Relaxed structures: Cs2LuInI6

In Cs2LuInI6, every Lu atom was replaced by Ga, Y or La. Each began in the structure of Cs2LuInI6, and the atoms and the lattice relaxed within its symmetry.

Cs2LuInI6 (P4/mmm), unstable to distortion according to a learned potential, relaxed in PBEsol (VASP):
{"group": "P4/mmm", "cell": {"a": 6.126, "c": 12.429}, "sites": [["Cs", "2h", 0.5, 0.5, 0.3001], ["I", "2e", 0, 0.5, 0.5], ["I", "2f", 0, 0.5, 0], ["I", "2g", 0, 0, 0.2316], ["In", "1b", 0, 0, 0.5], ["Lu", "1a", 0, 0, 0]]}

Cs2GaInI6 (P4/mmm), relaxed in PBEsol (VASP):
{"group": "P4/mmm", "cell": {"a": 5.915, "c": 11.759}, "sites": [["Cs", "2h", 0.5, 0.5, 0.2375], ["Ga", "1a", 0, 0, 0], ["I", "2e", 0, 0.5, 0.5], ["I", "2f", 0, 0.5, 0], ["I", "2g", 0, 0, 0.2468], ["In", "1b", 0, 0, 0.5]]}

Cs2YInI6 (P4/mmm), unstable to distortion according to a learned potential, relaxed in PBEsol (VASP):
{"group": "P4/mmm", "cell": {"a": 6.154, "c": 12.521}, "sites": [["Cs", "2h", 0.5, 0.5, 0.3011], ["I", "2e", 0, 0.5, 0.5], ["I", "2f", 0, 0.5, 0], ["I", "2g", 0, 0, 0.2345], ["In", "1b", 0, 0, 0.5], ["Y", "1a", 0, 0, 0]]}

Cs2LaInI6 (P4/mmm), unstable to distortion according to a learned potential, relaxed in PBEsol (VASP):
{"group": "P4/mmm", "cell": {"a": 6.323, "c": 12.865}, "sites": [["Cs", "2h", 0.5, 0.5, 0.3172], ["I", "2e", 0, 0.5, 0.5], ["I", "2f", 0, 0.5, 0], ["I", "2g", 0, 0, 0.2389], ["In", "1b", 0, 0, 0.5], ["La", "1a", 0, 0, 0]]}

Cs2GaInI6 (P4/mmm), held on the lattice of Cs2LuInI6, relaxed in r2SCAN (VASP):
{"group": "P4/mmm", "cell": {"a": 6.207, "c": 12.675}, "sites": [["Cs", "2h", 0.5, 0.5, 0.2286], ["Ga", "1a", 0, 0, 0], ["I", "2e", 0, 0.5, 0.5], ["I", "2f", 0, 0.5, 0], ["I", "2g", 0, 0, 0.2643], ["In", "1b", 0, 0, 0.5]]}

Cs2GaInI6 (P4/mmm), held on the lattice of Cs2LuInI6, relaxed in PBEsol (VASP):
{"group": "P4/mmm", "cell": {"a": 6.114, "c": 12.432}, "sites": [["Cs", "2h", 0.5, 0.5, 0.2281], ["Ga", "1a", 0, 0, 0], ["I", "2e", 0, 0.5, 0.5], ["I", "2f", 0, 0.5, 0], ["I", "2g", 0, 0, 0.254], ["In", "1b", 0, 0, 0.5]]}
